Relaxed structures from a DFT study of an O vacancy near the interface of amorphous ZrO2 on amorphous Al2O3

They can include metastable forms and reference structures, such as a clean host or a free molecule. Learned potentials proposed many of the starting structures, and made any amorphous part.

A reaction's end (Al52HO157Zr40, charge +1), relaxed in HSE06:
250
Lattice="11 0 0 0 11 0 0 0 23.5601" pbc="T T T"
O 0.724 4.498 0.121
Zr 0.005 6.514 0.215
Zr 1.149 9.464 0.271
Zr 4.641 2.21 0.428
O 2.335 0.127 0.502
O 9.619 3.043 0.529
O 3.868 5.364 0.516
O 6.915 7.18 0.507
Zr 8.112 1.746 0.782
Zr 7.889 8.858 1.046
O 9.779 8.043 1.054
Zr 4.409 9.995 1.067
O 1.307 7.671 1.42
O 8.504 10.878 1.356
O 4.289 7.733 1.474
O 0.875 1.908 1.622
O 7.44 4.959 1.573
O 6.204 9.78 1.797
Zr 5.41 5.723 1.913
O 4.282 1.007 1.99
O 5.004 3.606 2.035
O 10.193 5.656 2.074
Zr 10.992 3.744 2.153
O 0.557 9.985 2.202
O 6.904 1.567 2.5
Zr 2.027 0.586 2.739
O 3.163 9.79 2.705
Zr 10.638 8.264 2.901
O 1.657 4.268 3.013
O 8.441 8.983 3.096
Zr 8.379 5.342 3.336
Zr 3.002 7.85 3.296
O 3.95 6.062 3.392
O 6.702 6.677 3.358
Zr 7.401 10.782 3.433
Zr 5.195 2.287 3.582
O 9.542 3.584 3.622
O 1.185 7.166 3.881
O 3.268 1.586 4.101
O 9.06 0.737 4.15
O 7.017 3.932 4.196
O 9.453 6.987 4.289
O 6.031 9.572 4.448
O 0.971 0.729 4.45
Zr 2.767 4.753 4.534
O 4.508 3.796 4.748
Zr 7.495 7.946 4.838
O 10.912 9.069 4.837
Zr 8.364 2.502 5.013
O 6.53 1.419 5.056
O 3.453 8.262 5.23
Zr 10.354 10.864 5.509
O 1.748 3.336 5.643
O 8.461 9.665 5.649
O 7.596 6.018 5.705
Zr 0.159 7.172 5.707
Zr 2.332 1.374 5.956
Zr 5.975 4.687 5.978
O 1.759 5.869 5.967
Zr 4.818 9.44 6.135
O 4.177 0.408 6.295
O 10.014 1.917 6.271
O 10.319 5.482 6.505
O 4.314 5.828 6.461
O 6.471 8.296 6.588
O 7.842 3.566 6.673
O 1.288 10.858 6.759
O 5.021 3.222 7.207
Zr 0.804 4.16 7.248
O 1.06 8.036 7.323
Zr 2.975 6.874 7.426
Zr 5.744 1.335 7.535
Zr 8.536 5.38 7.558
Zr 7.849 9.562 7.605
O 9.918 10.45 7.563
O 7.76 0.81 7.655
O 1.651 2.34 7.92
O 8.856 7.615 7.88
O 5.832 10.265 7.949
O 6.496 5.293 7.995
O 3.751 8.681 7.958
Zr 9.532 1.617 8.242
O 10.087 3.743 8.398
O 1.831 5.413 8.431
Zr 0.713 9.822 8.376
O 4.01 0.903 8.905
Zr 5.187 4.212 9.02
O 6.156 2.384 9.29
O 0.015 0.764 9.493
O 4.157 6.114 9.544
Zr 4.325 9.944 9.535
O 8.692 5.635 9.578
O 8.368 9.564 9.624
Zr 2.283 1.669 9.746
O 3.341 3.525 9.731
O 2.168 10.364 9.771
Zr 9.27 7.635 9.933
O 10.96 8.763 9.981
O 8.968 2.239 10.108
O 5.843 8.511 10.211
Zr 2.381 5.246 10.452
Zr 9.619 4.092 10.627
O 1.735 7.134 10.573
O 0.831 3.947 10.685
O 5.705 10.954 10.8
H 0.368 6.58 10.905
O 5.644 4.091 11.083
Zr 5.551 1.917 11.166
O 10.463 6.277 11.248
Zr 4.689 7.22 11.181
O 3.569 8.902 11.291
Zr 7.26 9.764 11.291
Zr 10.19 0.914 11.443
O 3.653 1.6 11.479
Zr 1.466 8.945 11.509
O 8.337 7.97 11.644
O 1.267 1.52 11.718
O 8.19 0.475 11.957
O 10.197 2.785 12.236
O 8.302 4.496 12.164
O 3.338 5.91 12.231
Al 6.59 4.797 12.332
O 6.247 6.545 12.293
O 10.932 10.152 12.259
Al 0.873 3.294 12.375
Al 2.675 1.259 12.938
O 6.414 2.161 12.976
Al 10.821 6.502 13.085
Al 7.563 7.419 13.201
O 6.911 9.158 13.238
O 0.636 4.877 13.281
O 2.102 10.456 13.365
Al 8.098 1.403 13.548
O 2.198 2.967 13.533
O 9.818 0.779 13.842
O 9.047 6.396 13.77
O 4.184 0.688 13.878
Al 2.952 6.48 13.889
Al 0.3 10.68 14.041
O 6.669 4.629 14.086
O 3.582 8.175 14.128
Al 8.454 4.611 14.176
Al 5.584 1.555 14.447
Al 3.543 10.022 14.444
O 8.677 2.866 14.455
O 7.012 0.516 14.742
O 4.476 5.888 14.701
Al 1.505 4.089 14.873
Al 6.845 9.751 14.902
O 0.875 1.205 15.035
O 6.774 7.356 14.96
Al 10.234 2.132 15.09
Al 4.947 7.589 15.232
O 2.031 5.797 15.287
Al 5.472 4.629 15.353
O 10.807 9.67 15.406
O 10.827 3.837 15.534
O 5.16 9.523 15.459
O 5.223 2.855 15.591
O 8.23 9.198 15.848
O 8.44 5.218 16.008
O 3.002 10.742 15.977
Al 8.225 7.313 16.094
Al 2.169 1.311 16.234
O 2.368 3.161 16.18
O 9.996 7.091 16.401
O 9.643 1.227 16.495
Al 9.342 10.427 16.551
Al 10.236 5.191 16.653
Al 0.07 8.469 16.682
O 4.34 7.378 16.875
Al 2.247 6.241 17.029
O 5.866 4.9 17.098
Al 4.328 10.291 17.182
Al 5.497 2.41 17.347
O 5.259 0.741 17.386
O 1.631 7.919 17.353
Al 7.646 4.669 17.547
O 7.243 2.852 17.565
O 0.7 5.52 17.584
Al 8.518 1.664 17.75
O 7.383 7.14 17.689
O 10.366 9.702 17.823
O 8.028 10.986 17.809
O 2.434 1.518 17.944
Al 2.512 3.36 17.972
Al 5.642 7.621 18.014
O 9.563 4.366 18.136
O 3.173 5.166 18.09
O 5.555 9.351 18.194
O 2.982 10.057 18.427
O 4.371 3.147 18.576
Al 4.874 4.967 18.638
Al 2.122 8.65 18.896
Al 6.911 10.221 18.891
O 1.14 3.547 19.146
O 9.148 2.028 19.325
Al 0.123 5.054 19.264
O 7.611 5.109 19.293
O 5.312 6.57 19.358
Al 10.674 10.36 19.44
Al 2.646 0.5 19.458
Al 8.036 6.939 19.461
O 9.762 6.814 19.688
O 7.68 8.824 19.676
O 0.827 0.618 19.765
Al 8.798 3.805 19.785
O 0.665 8.966 19.865
O 3.021 7.901 20.194
O 6.675 0.404 20.261
O 1.104 6.207 20.271
Al 0.948 2.304 20.387
O 5.3 4.406 20.427
O 2.706 1.999 20.473
Al 3.93 3.209 20.599
O 9.415 10.74 20.585
Al 8.247 1.242 20.695
Al 0.004 7.542 20.653
O 10.233 4.192 20.757
O 3.707 10.638 20.781
O 7.789 2.986 21.014
Al 5.758 6.041 21.123
Al 2.683 6.301 21.056
O 7.279 6.957 21.172
Al 5.253 0.273 21.443
O 2.962 4.53 21.386
Al 7.226 8.69 21.37
Al 3.955 8.895 21.354
O 5.021 2.203 21.606
O 5.645 9.362 21.645
Al 6.354 3.421 21.823
O 4.377 6.93 21.899
O 0.434 2.39 22.105
Al 9.468 10.589 22.343
O 0.079 8.062 22.363
O 8.432 0.993 22.471
O 6.409 5.03 22.524
Al 10.329 3.83 22.567
O 8.326 9.266 22.609
O 2.026 6.391 22.783
O 9.387 5.475 22.947
O 0.034 10.912 23.032
O 3.16 8.88 23.052
O 5.091 0.316 23.234
Al 2.506 4.543 23.154
Al 1.286 1.528 23.46
O 6.56 2.68 23.49
O 2.778 2.77 23.453
Al 7.713 5.697 23.494
Al 3.538 7.079 23.528
